Relaxed structures from a DFT study of the reaction BH3(g) → BH2* + H* (dissociative adsorption) at the two atoms of one dimer (bare Si and bare Si) on clean Si(001)-2×1, with one C atom in the nearest like top site that isn't bonded to the site

They can include metastable forms and reference structures, such as a clean host or a free molecule. Learned potentials proposed many of the starting structures, and made any amorphous part.

A slab (BCH35Si111), relaxed in r2SCAN+rVV10 with the first 64 atoms held:
148
Lattice="15.3748 0 0 0 15.3748 0 0 0 25" pbc="T T F"
H 1.922 0.789 6
H 5.766 0.789 6
H 9.609 0.789 6
H 13.453 0.789 6
H 1.922 3.055 6
H 5.766 3.055 6
H 9.609 3.055 6
H 13.453 3.055 6
H 1.922 4.633 6
H 5.766 4.633 6
H 9.609 4.633 6
H 13.453 4.633 6
H 1.922 6.899 6
H 5.766 6.899 6
H 9.609 6.899 6
H 13.453 6.899 6
H 1.922 8.476 6
H 5.766 8.476 6
H 9.609 8.476 6
H 13.453 8.476 6
H 1.922 10.742 6
H 5.766 10.742 6
H 9.609 10.742 6
H 13.453 10.742 6
H 1.922 12.32 6
H 5.766 12.32 6
H 9.609 12.32 6
H 13.453 12.32 6
H 1.922 14.586 6
H 5.766 14.586 6
H 9.609 14.586 6
H 13.453 14.586 6
Si 1.922 1.922 6.968
Si 5.766 1.922 6.968
Si 9.609 1.922 6.968
Si 13.453 1.922 6.968
Si 1.922 5.766 6.968
Si 5.766 5.766 6.968
Si 9.609 5.766 6.968
Si 13.453 5.766 6.968
Si 1.922 9.609 6.968
Si 5.766 9.609 6.968
Si 9.609 9.609 6.968
Si 13.453 9.609 6.968
Si 1.922 13.453 6.968
Si 5.766 13.453 6.968
Si 9.609 13.453 6.968
Si 13.453 13.453 6.968
Si 0 1.922 8.327
Si 3.844 1.922 8.327
Si 7.687 1.922 8.327
Si 11.531 1.922 8.327
Si 0 5.766 8.327
Si 3.844 5.766 8.327
Si 7.687 5.766 8.327
Si 11.531 5.766 8.327
Si 0 9.609 8.327
Si 3.844 9.609 8.327
Si 7.687 9.609 8.327
Si 11.531 9.609 8.327
Si 0 13.453 8.327
Si 3.844 13.453 8.327
Si 7.687 13.453 8.327
Si 11.531 13.453 8.327
Si 3.915 0.007 9.691
Si 15.354 0.003 9.694
Si 3.851 3.843 9.679
Si 7.627 3.842 9.674
Si 11.554 3.838 9.672
Si 15.309 3.842 9.684
Si 3.918 7.683 9.694
Si 7.659 7.692 9.677
Si 11.594 7.691 9.68
Si 15.355 7.685 9.694
Si 3.867 11.531 9.689
Si 7.629 11.532 9.686
Si 11.546 11.533 9.688
Si 15.313 11.532 9.682
Si 7.66 15.371 9.676
Si 11.604 15.372 9.676
Si 1.955 0.003 10.943
Si 1.887 3.844 10.943
Si 9.59 3.827 10.914
Si 1.956 7.686 10.944
Si 9.628 7.728 10.915
Si 1.894 11.532 10.939
Si 9.636 15.321 10.901
Si 9.581 11.532 10.953
Si 5.73 3.849 11.121
Si 13.419 3.835 11.142
Si 13.425 11.538 11.142
Si 5.807 0.021 11.163
Si 13.473 0.008 11.161
Si 5.81 7.675 11.171
Si 13.469 7.681 11.157
Si 5.747 11.533 11.151
Si 9.618 1.861 12.192
Si 9.608 5.787 12.174
Si 1.921 1.923 12.273
Si 1.926 5.764 12.273
Si 1.923 9.611 12.268
Si 9.581 9.62 12.271
Si 9.605 13.448 12.278
Si 1.922 13.453 12.267
Si 13.424 1.934 12.583
Si 5.789 1.969 12.568
Si 5.801 5.724 12.574
Si 13.444 5.744 12.563
Si 5.779 9.611 12.566
Si 13.456 9.617 12.551
Si 5.77 13.466 12.555
Si 13.445 13.456 12.565
Si 7.897 5.503 13.747
Si 3.744 1.83 13.805
Si 11.352 1.787 13.806
Si 0.1 2.032 13.813
Si 7.859 2.197 13.776
Si 0.106 5.653 13.811
Si 11.365 5.8 13.753
Si 3.751 5.866 13.806
Si 3.74 9.505 13.801
Si 11.412 9.588 13.781
Si 0.11 9.72 13.807
Si 7.813 9.683 13.819
Si 0.109 13.347 13.806
Si 7.797 13.426 13.811
Si 3.739 13.565 13.801
Si 11.411 13.582 13.82
C 8.547 3.843 14.338
Si 10.342 3.809 14.433
Si 0.997 0.004 14.537
Si 2.848 3.849 14.546
Si 0.99 7.685 14.537
Si 2.854 11.535 14.537
Si 8.675 0.119 14.586
Si 10.489 11.579 14.554
Si 8.48 7.597 14.777
Si 10.823 7.686 15.019
Si 3.222 0.008 15.258
Si 10.897 0.005 15.3
Si 0.627 3.843 15.275
Si 3.215 7.687 15.254
Si 0.631 11.534 15.271
Si 8.279 11.557 15.259
H 8.316 7.625 16.374
B 9.702 7.635 16.71
H 9.733 6.577 17.269
H 9.679 8.655 17.335

A slab (BCH35Si111), relaxed in r2SCAN+rVV10 with the first 64 atoms held:
148
Lattice="15.3748 0 0 0 15.3748 0 0 0 25" pbc="T T F"
H 1.922 0.789 6
H 5.766 0.789 6
H 9.609 0.789 6
H 13.453 0.789 6
H 1.922 3.055 6
H 5.766 3.055 6
H 9.609 3.055 6
H 13.453 3.055 6
H 1.922 4.633 6
H 5.766 4.633 6
H 9.609 4.633 6
H 13.453 4.633 6
H 1.922 6.899 6
H 5.766 6.899 6
H 9.609 6.899 6
H 13.453 6.899 6
H 1.922 8.476 6
H 5.766 8.476 6
H 9.609 8.476 6
H 13.453 8.476 6
H 1.922 10.742 6
H 5.766 10.742 6
H 9.609 10.742 6
H 13.453 10.742 6
H 1.922 12.32 6
H 5.766 12.32 6
H 9.609 12.32 6
H 13.453 12.32 6
H 1.922 14.586 6
H 5.766 14.586 6
H 9.609 14.586 6
H 13.453 14.586 6
Si 1.922 1.922 6.968
Si 5.766 1.922 6.968
Si 9.609 1.922 6.968
Si 13.453 1.922 6.968
Si 1.922 5.766 6.968
Si 5.766 5.766 6.968
Si 9.609 5.766 6.968
Si 13.453 5.766 6.968
Si 1.922 9.609 6.968
Si 5.766 9.609 6.968
Si 9.609 9.609 6.968
Si 13.453 9.609 6.968
Si 1.922 13.453 6.968
Si 5.766 13.453 6.968
Si 9.609 13.453 6.968
Si 13.453 13.453 6.968
Si 0 1.922 8.327
Si 3.844 1.922 8.327
Si 7.687 1.922 8.327
Si 11.531 1.922 8.327
Si 0 5.766 8.327
Si 3.844 5.766 8.327
Si 7.687 5.766 8.327
Si 11.531 5.766 8.327
Si 0 9.609 8.327
Si 3.844 9.609 8.327
Si 7.687 9.609 8.327
Si 11.531 9.609 8.327
Si 0 13.453 8.327
Si 3.844 13.453 8.327
Si 7.687 13.453 8.327
Si 11.531 13.453 8.327
Si 3.915 0.007 9.691
Si 15.353 0.003 9.695
Si 3.855 3.843 9.678
Si 7.629 3.842 9.676
Si 11.554 3.838 9.67
Si 15.312 3.841 9.681
Si 3.917 7.683 9.693
Si 7.655 7.691 9.677
Si 11.586 7.69 9.682
Si 15.355 7.685 9.694
Si 3.87 11.531 9.69
Si 7.631 11.533 9.688
Si 11.544 11.533 9.689
Si 15.315 11.533 9.681
Si 7.661 15.371 9.677
Si 11.603 15.372 9.677
Si 1.954 0.002 10.943
Si 1.89 3.844 10.94
Si 9.594 3.825 10.917
Si 1.955 7.686 10.945
Si 9.62 7.726 10.92
Si 1.895 11.532 10.938
Si 9.637 15.323 10.904
Si 9.581 11.531 10.959
Si 13.423 3.831 11.135
Si 5.733 3.852 11.123
Si 13.426 11.542 11.137
Si 5.806 0.022 11.163
Si 13.471 0.008 11.162
Si 5.804 7.675 11.17
Si 13.466 7.682 11.151
Si 5.75 11.53 11.154
Si 9.62 1.863 12.198
Si 9.589 5.783 12.178
Si 1.921 1.924 12.271
Si 1.929 5.763 12.272
Si 1.924 9.612 12.267
Si 9.558 9.617 12.275
Si 1.921 13.452 12.267
Si 9.606 13.45 12.281
Si 13.461 5.742 12.548
Si 13.467 9.619 12.541
Si 13.424 1.936 12.583
Si 5.787 1.97 12.568
Si 5.807 5.727 12.576
Si 5.784 9.608 12.57
Si 5.769 13.467 12.554
Si 13.444 13.455 12.566
Si 11.382 5.755 13.725
Si 3.742 1.831 13.805
Si 11.355 1.79 13.814
Si 0.1 2.033 13.809
Si 7.855 2.204 13.779
Si 7.896 5.541 13.769
Si 0.111 5.649 13.809
Si 3.754 5.865 13.803
Si 3.742 9.506 13.799
Si 7.808 9.623 13.841
Si 11.419 9.638 13.762
Si 0.113 9.723 13.806
Si 0.108 13.346 13.805
Si 7.795 13.433 13.81
Si 3.738 13.564 13.802
Si 11.412 13.588 13.824
C 8.534 3.856 14.332
Si 10.325 3.8 14.436
Si 0.991 0.004 14.537
Si 2.845 3.851 14.547
Si 0.989 7.685 14.533
Si 2.857 11.534 14.54
Si 8.68 0.126 14.583
Si 10.464 11.6 14.559
Si 10.597 7.69 14.753
Si 8.28 7.577 14.999
Si 3.212 7.687 15.248
Si 8.259 11.546 15.226
Si 3.216 0.008 15.254
Si 10.903 0.009 15.305
Si 0.621 3.84 15.276
Si 0.631 11.535 15.27
H 10.841 7.659 16.338
B 9.454 7.615 16.681
H 9.514 6.567 17.259
H 9.428 8.643 17.293
